Relaxed surfaces of WO3 (P63)

Miller indices refer to the conventional cell with roughly a = 7.3 Å, c = 7.5 Å. A slab's termination, or an adsorbate's site, needn't be the most stable one. Unless it was free, the lattice is the bulk crystal's, which may come from another functional.

A (11-20) slab (54 O and 18 W atoms), relaxed in r2SCAN+rVV10:
72
Lattice="7.5032 0 0 0 12.7035 0 0 0 25.819" pbc="T T F"
O 7.485 0 6.607
O 5.648 3.723 7.22
O 5.641 8.975 7.222
W 7.379 12.7 8.285
O 6.215 1.38 8.665
O 6.213 11.317 8.661
O 1.346 1.292 8.793
O 1.343 11.4 8.789
O 3.678 2.886 8.911
W 5.736 3.334 8.859
W 5.737 9.365 8.859
O 3.678 9.813 8.92
O 0.121 3.503 9.108
O 0.118 9.192 9.104
W 1.927 2.914 9.439
W 1.927 9.781 9.441
O 2.138 4.921 9.701
O 5.438 4.962 9.664
O 5.436 7.736 9.666
O 2.135 7.779 9.705
O 0.053 6.35 10.685
W 2.057 6.346 10.84
O 5.557 2.584 10.977
O 5.568 10.119 10.977
O 1.999 2.568 11.131
W 5.802 6.353 11.105
O 1.988 10.134 11.132
O 3.796 6.349 11.276
O 1.716 4.999 12.332
O 5.847 4.953 12.279
O 1.717 7.7 12.337
O 5.849 7.748 12.28
W 5.734 2.969 12.672
W 5.736 9.739 12.674
O 0.045 2.962 12.857
O 0.045 9.739 12.867
O 3.796 3.39 12.962
O 3.797 9.316 12.952
W 1.983 3.383 13.147
W 1.984 9.316 13.145
O 2.095 1.399 13.54
O 5.467 1.353 13.487
O 2.098 11.307 13.539
O 5.469 11.355 13.482
O 0.044 0.003 14.543
O 5.75 3.784 14.688
O 5.739 8.922 14.687
W 2.05 12.702 14.714
O 1.806 3.768 14.842
O 1.817 8.937 14.842
W 5.808 0.005 14.979
O 3.804 0.002 15.134
O 5.89 1.43 16.118
O 5.887 11.276 16.114
O 1.687 1.39 16.155
O 1.684 11.32 16.153
W 5.679 3.437 16.38
W 5.678 9.275 16.378
O 3.873 2.849 16.711
O 3.87 9.863 16.715
O 7.429 3.465 16.908
O 7.43 9.242 16.899
W 1.984 3.017 16.96
O 5.098 5.059 17.026
O 5.095 7.656 17.03
W 1.985 9.69 16.96
O 2.464 4.972 17.154
O 2.461 7.738 17.158
W 3.627 6.355 17.534
O 1.896 2.628 18.599
O 1.89 10.081 18.597
O 3.733 6.352 19.212

A (11-20) slab (54 O and 18 W atoms), relaxed in r2SCAN+rVV10 with the first 24 atoms held:
72
Lattice="7.5032 0 0 0 12.7035 0 0 0 27.1429" pbc="T T F"
W 2.088 0.022 12.168
O 3.844 0.316 12.38
O 1.729 3.668 12.438
O 5.917 3.664 12.366
O 2.165 9.039 12.433
O 5.481 9.035 12.361
O 0.092 12.388 12.42
W 5.839 12.681 12.632
O 1.729 1.308 13.724
O 2.165 11.389 13.723
O 5.917 1.373 13.756
O 5.481 11.328 13.762
O 3.844 3.001 13.97
O 0.092 9.668 13.95
W 5.839 3.388 14.137
W 5.839 9.338 14.098
W 2.088 2.964 14.33
W 2.088 9.717 14.369
O 0.092 3.351 14.497
O 3.844 9.387 14.517
O 2.165 4.979 14.711
O 5.481 5.044 14.743
O 1.729 7.727 14.704
O 5.917 7.667 14.744
O 1.962 5.014 7.164
O 1.91 7.703 7.166
W 1.94 6.358 8.203
O 7.314 6.293 8.329
O 4.061 6.421 8.334
O 5.517 2.577 8.647
O 5.869 10.104 8.655
W 5.69 6.354 9.121
O 2.031 4.999 9.941
O 1.833 7.709 9.944
O 0.153 3.162 10.167
O 5.612 4.953 10.174
O 5.771 7.746 10.184
O 3.717 9.542 10.161
W 5.781 2.887 10.292
W 5.589 9.812 10.304
O 3.759 3.04 10.603
O 0.114 9.676 10.615
W 1.969 3.397 10.722
W 1.901 9.312 10.724
O 5.87 1.274 11.049
O 1.778 1.367 10.999
O 2.12 11.341 11.01
O 5.51 11.434 11.046
W 2.075 6.37 15.836
O 5.86 10.297 15.944
O 5.495 2.461 15.95
O 3.842 6.615 16.039
O 2.129 2.612 16.08
O 0.092 6.066 16.094
O 1.783 10.143 16.093
W 5.818 6.263 16.352
O 2.159 5.05 17.424
O 5.555 4.892 17.459
O 3.794 9.28 17.483
O 1.783 7.427 17.553
O 5.807 7.613 17.551
W 5.678 9.661 17.593
W 5.685 2.74 17.678
O 0.076 3.127 17.787
W 1.929 9.169 17.902
O 0.055 9.474 17.882
O 3.827 2.943 18.117
W 1.969 3.433 18.065
O 5.835 1.206 18.378
O 5.489 10.936 18.693
O 2.126 9.427 19.567
O 1.824 3.62 19.746

A (10-10) slab (36 O and 12 W atoms), relaxed in r2SCAN+rVV10 with the first 20 atoms held:
48
Lattice="7.3344 0 0 0 7.5032 0 0 0 27.5106" pbc="T T F"
O 3.701 2.165 11.433
O 3.628 5.481 11.429
W 1.93 2.088 11.709
O 1.57 3.844 11.746
W 5.366 5.839 11.731
O 5.784 3.844 11.781
O 2.097 0.092 12.096
O 5.218 0.092 12.062
W 5.636 2.088 12.111
W 1.737 5.839 12.133
O 0.039 1.729 12.414
O 7.301 5.917 12.409
O 2.311 2.165 13.724
O 5.03 5.481 13.722
O 4.99 2.165 13.782
O 2.343 5.481 13.789
O 3.687 0.092 14.781
W 3.435 2.088 15.119
W 3.899 5.839 15.075
O 3.647 3.844 15.413
O 6.288 2.115 7.347
O 1.058 5.512 7.356
O 7.325 0.055 8.671
W 7.002 1.922 8.874
W 0.334 5.687 8.879
O 7.33 3.81 9.111
O 1.396 1.782 10.011
O 5.938 5.857 10.024
O 5.718 1.756 10.092
O 1.617 5.882 10.089
O 5.13 1.723 16.346
O 2.2 5.913 16.348
O 2.388 1.736 16.507
O 4.945 5.888 16.503
W 5.499 1.936 18.037
W 1.834 5.757 18.043
O 0.009 1.897 18.107
O 7.322 5.599 18.088
O 5.443 3.744 18.262
O 1.877 3.823 18.321
O 5.566 0.073 18.631
O 1.769 7.495 18.588
W 1.873 1.997 18.717
W 5.474 5.718 18.714
O 3.766 1.85 18.813
O 3.571 5.648 18.789
O 1.554 2.072 20.372
O 5.782 5.489 20.358
